Relaxed structures: amorphous Si53Mg39La8 oxynitride with 15% N

A learned potential made each cell by melting and quenching, and DFT then relaxed it at 0 K.

A cell of the glass, with its volume free (La3Mg16N9O51Si22), relaxed in r2SCAN+rVV10:
101
Lattice="10.7334 0 0 0 10.7334 0 0 0 10.7334" pbc="T T T"
N 7.87 0.72 0.022
Mg 3.983 0.931 0.008
O 8.955 8.853 0.321
Si 3.24 5.146 0.424
Mg 6.092 6.614 0.387
Si 7.022 2.016 0.837
O 0.427 4.447 0.779
Si 10.357 5.835 0.944
O 8.798 5.17 0.981
Si 8.533 10.28 1.038
O 2.314 0.549 1.137
O 3.124 3.705 1.186
N 5.455 1.491 1.319
O 10.123 0.054 1.444
Mg 5.656 9.712 1.422
O 2.802 6.238 1.535
O 5.009 7.812 1.482
Mg 9.686 3.368 1.676
O 2.423 8.76 1.697
O 7.983 2.553 2.074
Si 3.53 7.628 2.077
N 7.545 9.813 2.34
O 10.677 6.45 2.376
Si 2.546 10.254 2.382
O 0.294 2.102 2.632
Si 4.838 1.166 2.819
Si 3.312 3.671 2.789
Si 10.557 0.516 2.965
N 4.168 10.344 2.959
O 6.818 6.115 3.166
O 4.529 4.629 3.265
O 3.564 2.172 3.372
O 1.87 4.121 3.474
N 1.215 10.422 3.6
Mg 1.621 6.438 3.653
O 3.407 7.398 3.673
O 9.858 3.983 3.804
O 6.034 1.53 3.901
Si 0.535 3.188 3.867
Si 8.077 9.917 3.928
N 9.211 0.532 4.049
Mg 7.895 2.454 3.991
La 9.065 6.416 4.009
Si 5.806 5.303 4.077
O 0.547 7.857 4.37
O 8.615 8.559 4.663
O 6.746 4.114 4.851
Si 1.037 9.237 4.956
O 6.816 10.133 5.052
O 0.804 2.332 5.19
La 4.576 8.751 5.309
Si 6.04 0.795 5.399
O 5.153 6.079 5.367
Mg 3.192 1.796 5.468
O 1.74 5.684 5.565
O 4.535 0.428 5.763
Mg 10.193 0.763 5.801
O 4.439 3.342 5.815
O 2.394 9.255 5.864
Mg 3.506 5.053 5.995
Si 6.022 3.325 6.2
O -0.001 9.678 6.226
N 6.908 1.888 6.298
O 10.023 6.529 6.364
Mg 9.166 8.279 6.57
Si 0.738 6.001 6.812
O 2.39 2.149 7.146
Mg 0.595 2.844 7.134
Mg 5.838 6.017 7.23
O 7.226 7.349 7.151
O 9.88 1.645 7.409
O 6.223 4.129 7.595
O 4.68 8.981 7.627
O 0.677 4.659 7.705
O 3.93 5.82 7.761
O 1.573 7.109 7.845
Mg 1.666 9.413 7.812
La 8.08 1.904 8.591
O 8.984 8.17 8.639
Si 2.585 1.758 8.675
Si 2.865 6.539 8.729
Si 7.516 7.364 8.749
O 2.5 0.15 8.94
Si 4.776 8.843 9.209
O 3.954 2.347 9.342
Mg 5.273 3.82 9.401
O 1.227 2.268 9.467
O 9.338 3.83 9.489
O 0.4 9.38 9.489
Mg 0.577 4.115 9.603
N 7.42 5.959 9.611
O 3.514 7.772 9.558
O 6.263 8.128 9.554
O 2.306 5.386 9.809
Si 10.002 8.349 9.943
Si 8.098 4.574 10.242
O 4.799 9.979 10.333
Mg 1.02 0.316 10.408
N 6.949 3.326 10.443
O 10.519 6.865 10.418
O 4.733 5.3 10.616

A cell of the glass, with its volume free (La3Mg16N9O51Si22), relaxed in r2SCAN+rVV10:
101
Lattice="10.6426 0 0 0 10.6426 0 0 0 10.6426" pbc="T T T"
O 4.611 9.947 0.206
La 4.779 1.604 0.308
O 9.934 5.973 0.425
Si 0.76 5.3 0.715
O 7.287 5.957 0.693
O 6.934 0.203 0.799
O 4.944 4.579 1.053
Mg 5.976 8.972 1.131
O 8.719 2.302 1.218
N 0.44 3.71 1.198
Si 1.841 2.733 1.345
Si 8.352 0.736 1.527
Si 8.717 6.113 1.504
O 5.047 7.247 1.493
O 0.612 8.606 1.508
Si 5.836 5.823 1.61
Mg 2.49 7.899 1.607
O 1.597 1.215 1.743
O 1.705 5.978 1.913
O 8.77 7.68 2.006
Si 9.675 3.297 2.109
O 9.515 10.401 2.231
Si 9.923 8.796 2.372
O 2.711 3.571 2.542
N 8.815 4.729 2.49
O 4.909 1.464 2.716
O 5.817 9.47 2.949
O 7.529 0.973 3.081
Mg 4.688 3.921 3.118
N 6.249 5.589 3.231
Mg 0.483 0.703 3.282
Si 2.174 5.039 3.257
Si 6.023 0.368 3.397
O 10.085 2.398 3.393
O 3.167 8.467 3.358
Mg 4.985 7.641 3.54
O 3.571 5.679 3.755
Si 7.758 5.054 3.882
O 10.173 8.891 3.956
O 1.07 4.802 4.316
O 1.952 10.602 4.401
Mg 3.708 1.193 4.522
O 7.22 3.464 4.576
Si 2.409 9.056 4.637
Mg 8.712 2.11 4.727
O 7.664 8.966 4.944
O 5.564 0.423 4.956
N 8.576 5.927 4.966
N 4.425 3.348 5.196
O 1.436 7.904 5.238
Si 9.175 9.381 5.162
O 9.349 0.377 5.405
Mg 10.288 5.141 5.521
Mg 4.074 5.433 5.641
O 5.201 7.716 5.648
Si 6.064 3.648 5.752
Mg 7.109 6.774 5.911
O 3.355 9.253 6.029
Mg 6.179 9.511 5.963
O 9.577 3.28 6.257
O 5.975 5.154 6.317
O 3.271 1.296 6.469
N 9.829 8.664 6.556
Si 0.677 7.808 6.693
Si 4.152 2.591 6.754
Si 4.052 7.974 6.847
N 5.926 2.475 7.021
O 0.405 6.256 7.025
O 3.43 6.517 7.147
Mg 9.621 0.789 7.32
Mg 2.222 10.539 7.281
N 7.266 7.927 7.533
Si 9.404 3.584 7.84
O 1.525 8.681 7.78
Si 8.803 8.482 7.892
O 3.395 3.409 7.954
O 0.677 0.819 8.166
O 8.424 2.256 8.24
N 4.693 8.698 8.302
O 8.509 10.085 8.342
Si 6.784 2.256 8.45
O 8.628 4.914 8.37
O 0.168 3.681 8.597
Mg 1.668 2.458 8.747
Mg 10.405 5.901 8.839
Si 6.178 7.913 8.778
O 2.928 0.043 9.147
O 6.488 0.762 9.074
O 9.699 7.831 9.079
O 5.754 6.433 9.291
La 3.677 5.292 9.359
Mg 7.117 5.06 9.529
O 6.26 3.285 9.584
Si 3.72 9.36 9.635
La 0.585 9.644 9.824
Si 7.618 10.384 9.806
O 1.49 5.634 9.977
O 6.911 8.839 9.984
O 2.721 8.274 10.323
O 9.026 0.137 10.572
O 2.679 2.847 10.575

A cell of the glass, with its volume free (La3Mg16N9O51Si22), relaxed in r2SCAN+rVV10:
101
Lattice="10.6944 0 0 0 10.6944 0 0 0 10.6944" pbc="T T T"
O 9.583 8.915 0.141
Si 4.268 1.181 0.651
O 7.653 4.435 0.742
Mg 3.229 4.677 0.718
O 10.28 2.784 0.804
O 1.477 8.427 0.795
Mg 0.134 4.839 1.067
O 5.77 0.994 1.232
Mg 6.335 3.064 1.196
O 7.613 7.078 1.234
Si 0.058 9.03 1.276
O 0.483 10.582 1.619
O 4.93 4.411 1.766
Si 8.01 5.616 1.808
O 1.721 5.702 1.855
Mg 9.7 1.233 1.961
O 3.336 1.565 1.969
O 8.159 0.032 2.235
N 4.674 7.055 2.203
Mg 2.565 7.54 2.172
Mg 8.124 8.708 2.225
O 6.103 9.402 2.245
O 9.493 5.535 2.393
O 10.079 8.318 2.539
Si 6.617 0.403 2.589
O 3.486 9.326 2.783
Si 5.233 5.585 2.853
O 6.729 2.193 2.992
Si 4.888 8.552 2.975
O 2.768 3.854 3.103
O 6.92 5.43 3.085
Mg 1.906 10.541 3.075
Si 1.852 5.148 3.411
Si 3.225 2.342 3.47
O 9.811 1.481 3.883
O 2.304 6.552 4.102
O 1.943 1.576 4.162
O 0.557 4.648 4.215
O 8.065 8.248 4.181
O 1.32 9.237 4.348
N 6.276 0.307 4.387
O 4.855 5.45 4.443
La 10.295 7.096 4.41
Si 6.022 2.076 4.513
N 4.371 2.244 4.637
Mg 0.316 2.74 4.618
N 5.316 8.324 4.67
Mg 6.667 4.914 5.016
La 8.821 0.221 5.337
Si 6.964 7.934 5.307
Mg 3.765 6.862 5.377
Si 5.515 9.891 5.481
N 6.924 3.026 5.577
Si 1.006 9.359 5.913
Mg 3.074 1.175 6.037
O 7.294 6.497 5.981
O 10.11 8.982 5.964
O 4.254 10.331 6.332
N 6.836 9.247 6.449
O 10.518 2.676 6.493
O 1.8 8.009 6.528
O 1.339 0.095 6.606
Si 7.247 2.937 7.218
O 8.039 1.495 7.402
Si 9.985 3.775 7.549
O 10.636 5.292 7.458
O 3.675 6.689 7.47
N 8.329 4.117 7.832
Mg 7.646 6.129 7.935
O 3.57 1.534 7.988
Si 2.388 7.657 8.02
Mg 0.296 0.963 8.053
O 5.945 2.794 8.192
Si 6.648 9.109 8.159
O 3.753 4.146 8.295
Mg 4.033 10.299 8.436
Si 4.32 5.629 8.624
O 5.905 5.797 8.614
O 10.268 7.721 8.553
O 5.157 8.676 8.602
N 9.394 10.413 8.626
Si 4.411 2.704 8.67
Si 0.1 6.211 8.839
O 2.507 9.05 8.779
Si 8.077 0.758 8.917
O 10.501 2.97 8.938
O 1.68 6.502 8.92
N 7.733 8.057 8.911
O 6.66 10.606 8.863
Si 9.239 8.822 9.205
O 1.197 1.104 9.849
Mg 8.77 3.643 10.035
O 10.063 5.447 10.045
O 8.01 1.844 10.089
O 3.924 6.032 10.146
Si 0.724 2.573 10.312
O 4.479 2.523 10.356
Mg 1.946 10.046 10.392
O 3.783 10.627 10.508
La 5.754 7.483 10.575
O 1.77 3.713 10.661

A cell of the glass, with its volume free (La3Mg16N9O49Si21), relaxed in r2SCAN+rVV10:
98
Lattice="10.7872 0 0 0 10.7872 0 0 0 10.7872" pbc="T T T"
N 0.537 10.629 0.128
O 3.432 3.549 0.211
O 6.357 10.544 0.264
O 8.877 0.876 0.401
La 8.58 3.7 0.386
O 1.574 6.057 0.36
Si 1.744 0.958 0.616
O 6.706 7.147 0.679
O 2.304 8.618 0.713
O 10.313 7.632 0.917
Mg 3.379 7.003 0.966
Si 7.406 0.529 1.164
Si 10.308 0.682 1.186
Si 0.328 6.277 1.405
O 3.072 0.377 1.463
N 4.794 5.536 1.465
N 0.673 1.921 1.581
O 10.366 4.85 1.618
Si 3.967 4.085 1.701
O 7.267 1.959 1.871
Si 6.325 6.138 1.913
Si 2.828 9.53 1.939
O 7.372 4.912 2.131
O 7.651 10.043 2.237
O 4.208 8.846 2.341
O 4.776 2.882 2.411
Mg 0.832 3.671 2.619
O 2.657 4.323 2.632
Mg 0.158 8.609 2.608
O 9.966 10.775 2.661
O 0.855 6.783 2.871
O 1.649 9.704 3.032
Mg 4.106 1.235 3.134
Mg 6.568 3.334 3.067
Mg 5.927 9.129 3.106
O 6.197 7.065 3.293
Si 8.638 10.084 3.551
O 5.576 0.183 3.927
Mg 0.792 0.499 4.004
O 9.767 9.01 4.183
O 2.735 0.898 4.431
O 5.764 4.806 4.404
O 7.497 8.937 4.378
O 8.235 0.567 4.504
Mg 3.162 4.822 4.482
O 10.609 2.211 4.699
O 1.056 4.53 4.728
Mg 0.442 6.386 4.674
Si 5.637 6.429 4.719
Si 6.613 0.811 4.977
N 4.021 6.707 5.005
N 6.736 2.488 5.09
Si 8.66 8.191 5.265
O 9.554 6.893 5.496
N 3.992 3.32 5.63
Mg 8.804 2.13 5.731
Si 0.41 3.375 5.656
Si 5.652 3.693 5.682
Si 2.685 0.013 5.784
O 1.521 7.522 5.791
O 3.481 9.379 5.804
O 6.801 6.815 5.854
Si 3.11 7.771 5.941
O 1.079 10.603 6.018
O 6.624 0.048 6.446
O 9.821 3.825 6.498
O 8.73 9.017 6.687
O 1.468 2.882 6.785
Si 3.142 2.669 6.897
O 3.217 0.989 7.04
N 6.246 4.437 7.053
Mg 0.009 7.747 7.085
O 9.033 0.802 7.278
Si 7.951 10.354 7.322
Si 6.866 5.976 7.356
O 3.404 7.402 7.547
O 0.255 5.861 7.695
O 8.445 5.807 7.8
Si 9.756 4.867 7.857
La 0.457 0.314 8.236
N 3.495 3.429 8.381
N 6.133 6.95 8.523
O 0.422 8.932 8.544
Mg 5.825 3.361 8.644
Si 4.573 7.603 8.683
O 7.397 9.974 8.762
La 2.092 5.321 9.039
O 9.95 3.993 9.188
O 4.769 9.068 9.292
Mg 5.59 10.778 9.293
O 5.059 1.784 9.588
Si 3.623 2.493 9.763
O 2.355 1.459 9.95
O 3.92 6.609 9.85
O 6.773 4.193 10.05
Mg 6.745 8.583 10.07
Mg 5.749 5.798 10.254
Mg 0.667 8.656 10.442

A cell of the glass, with its volume free (La4Mg15N8O49Si20), relaxed in r2SCAN+rVV10:
96
Lattice="10.512 0 0 0 10.512 0 0 0 10.512" pbc="T T T"
Mg 1.661 6.836 0.094
Mg 8.919 1.066 0.192
Si 6.736 8.961 0.159
O 1.411 4.682 0.471
N 9.43 3.559 0.558
O 5.779 2.372 0.725
N 5.557 5.811 0.663
O 1.74 9.891 0.829
Si 9.104 7.101 0.868
O 5.273 8.584 0.947
O 7.911 8.327 1.142
Si 0.237 9.345 1.096
N 0.146 7.658 1.224
Si 6.56 1.006 1.3
Si 0.289 3.894 1.467
La 7.287 4.245 1.609
Si 4.902 7.056 1.58
O 7.983 1.586 1.894
O 1 2.458 1.877
O 8.498 6.157 2.043
O 3.335 7.201 1.979
La 3.597 9.878 2.332
O 3.63 1.923 2.427
O 10.116 10.103 2.498
O 5.77 0.404 2.551
O 0.262 4.728 2.852
Si 2.161 2.186 2.978
O 5.75 7.26 3.082
Mg 7.736 7.636 3.083
O 1.775 0.686 3.563
Mg 5.204 1.986 3.612
O 1.564 8.701 3.6
Mg 8.701 1.194 3.696
La 1.685 6.434 3.671
O 6.525 3.391 3.772
Si 0.673 10.005 3.769
O 2.158 3.215 4.207
O 8.997 2.971 4.535
Si 4.953 7.606 4.555
N 4.433 9.176 4.649
O 3.846 6.439 4.732
O 7.833 5.365 4.909
N 8.501 7.991 4.915
Mg 0.325 3.529 4.967
Si 7.608 3.734 4.953
O 7.764 0.162 5.065
N 10.349 10.345 5.182
O 4.688 1.39 5.352
Si 8.822 9.519 5.592
Si 7.725 6.766 5.786
O 6.041 7.07 5.76
Si 4.279 10.367 5.826
Mg 2.955 2.411 5.885
O 0.898 5.217 5.93
O 2.719 0.313 6.247
O 0.941 1.999 6.306
O 7.092 3.238 6.401
Si 1.067 0.166 6.493
O 3.409 4.269 6.568
Mg 4.54 5.952 6.595
O 1.206 8.881 6.658
Si 2.121 5.159 6.978
O 2.722 6.728 7.15
O 8.685 9.558 7.222
O 5.131 10.057 7.183
La 7.07 0.874 7.336
O 8.138 6.46 7.306
Si 1.966 8.053 7.823
Mg 6.276 3.874 7.996
O 0.624 0.292 8.093
Mg 0.161 2.277 8.082
Mg 9.872 6.038 8.201
O 9.774 4.118 8.265
O 5.343 5.536 8.399
O 1.672 4.721 8.46
O 5.55 2.219 8.568
Mg 10.029 9.208 8.556
O 0.701 7.469 8.725
O 2.849 9.026 8.748
O 8.776 1.97 8.974
Mg 7.086 6.436 9.025
Mg 4.692 9.52 8.995
O 6.428 8.28 9.247
O 1.529 2.347 9.53
Si 8.869 3.57 9.474
O 7.413 4.298 9.513
Mg 2.052 0.362 9.601
Si 2.149 3.813 9.744
O 3.306 6.424 9.817
Si 4.703 2.225 9.95
Si 4.504 5.396 9.875
O 8.88 6.618 9.871
O 3.952 0.778 10.035
N 3.841 3.747 9.961
O 9.868 9.936 10.376
N 6.91 0.084 10.462

A cell of the glass, with its volume free (La3Mg16N9O51Si22), relaxed in r2SCAN+rVV10:
101
Lattice="10.7181 0 0 0 10.7181 0 0 0 10.7181" pbc="T T T"
Mg 5.838 10.184 0.037
Si 8.835 4.676 0.161
O 9.799 3.404 0.358
O 9.639 6.05 0.609
Si 3.305 6.173 0.608
O 7.339 4.853 0.671
Mg 1.524 8.953 0.656
N 4.195 0.411 0.835
Mg 8.779 7.943 1.107
O 9.052 0.626 1.322
Si 3.847 2.01 1.291
La 0.541 2.013 1.49
O 2.384 5.12 1.458
O 4.558 6.692 1.506
O 10.599 8.472 1.636
O 5.473 9.141 1.717
O 5.197 2.725 1.911
O 7.199 7.253 2.113
O 2.786 9.064 2.081
Si 4.049 10.019 2.109
Si 5.652 7.62 2.306
O 7.88 2.985 2.447
O 2.741 1.992 2.525
Si 1.693 5.179 2.942
Si 6.367 2.97 2.96
O 0.444 4.153 2.997
Mg 8.434 1.215 3.072
La 8.549 5.251 3.139
O 1.193 6.731 3.209
Si 0.094 7.951 3.152
O 10.509 1.295 3.6
O 4.311 10.539 3.645
O 6.067 4.403 3.703
O 9.396 7.396 3.723
O 5.194 7.692 3.873
O 6.582 1.757 4.128
O 2.792 4.811 4.055
N 0.533 9.274 4.179
Mg 3.3 1.326 4.341
O 8.69 10.37 4.342
Si 10.278 10.667 4.477
Mg 3.774 6.42 4.555
Mg 0.492 3.395 4.884
O 9.297 3.734 4.853
Mg 4.35 9.161 5.006
O 7.222 6.15 5.081
Si 6.17 4.946 5.302
La 7.635 8.421 5.302
Si 1.567 8.948 5.471
O 1.891 2.137 5.592
O 4.581 2.262 5.626
N 2.873 7.859 5.596
Si 6.195 2.104 5.734
O 4.711 5.292 5.844
O 2.348 10.431 5.751
Mg 3.296 3.805 5.886
O 10.598 0.431 6.046
N 6.9 3.643 6.138
Si 8.609 3.775 6.304
O 1.317 4.519 6.338
Si 1.439 0.887 6.548
O 5.487 9.207 6.588
O 6.872 1.108 6.822
O 8.959 5.306 6.84
N 0.846 8.378 6.909
Mg 8.843 0.627 7.306
O 9.253 2.648 7.256
Si 2.418 7.716 7.27
N 8.773 9.094 7.351
Si 1.708 4.782 7.847
Si 10.225 8.483 7.93
Si 4.782 9.506 8.04
O 3.095 3.884 8.083
O 2.228 6.326 8.057
N 1.469 0.883 8.199
O 3.341 8.711 8.165
Si 8.692 5.912 8.284
O 4.539 0.358 8.448
Mg 6.058 1.644 8.621
O 9.939 6.947 8.643
O 7.279 6.572 8.69
Mg 7.492 8.537 8.866
Mg 10.041 2.949 9.036
O 5.476 3.462 9.117
O 0.689 4.496 9.054
O 8.718 4.578 9.225
Si 0.456 0.111 9.316
O 5.687 8.94 9.258
O 0.214 9.171 9.278
N 9.651 0.839 9.369
Si 3.921 3.739 9.523
Mg 3.042 0.823 9.671
Mg 6.214 5.191 9.83
O 7.066 0.866 10.102
Mg 0.555 6.198 10.122
O 4.117 5.308 10.153
Si 8.529 0.272 10.552
N 3.194 2.695 10.587
O 8.178 9.334 10.558
O 1.346 0.157 10.713
O 2.191 7.172 10.712
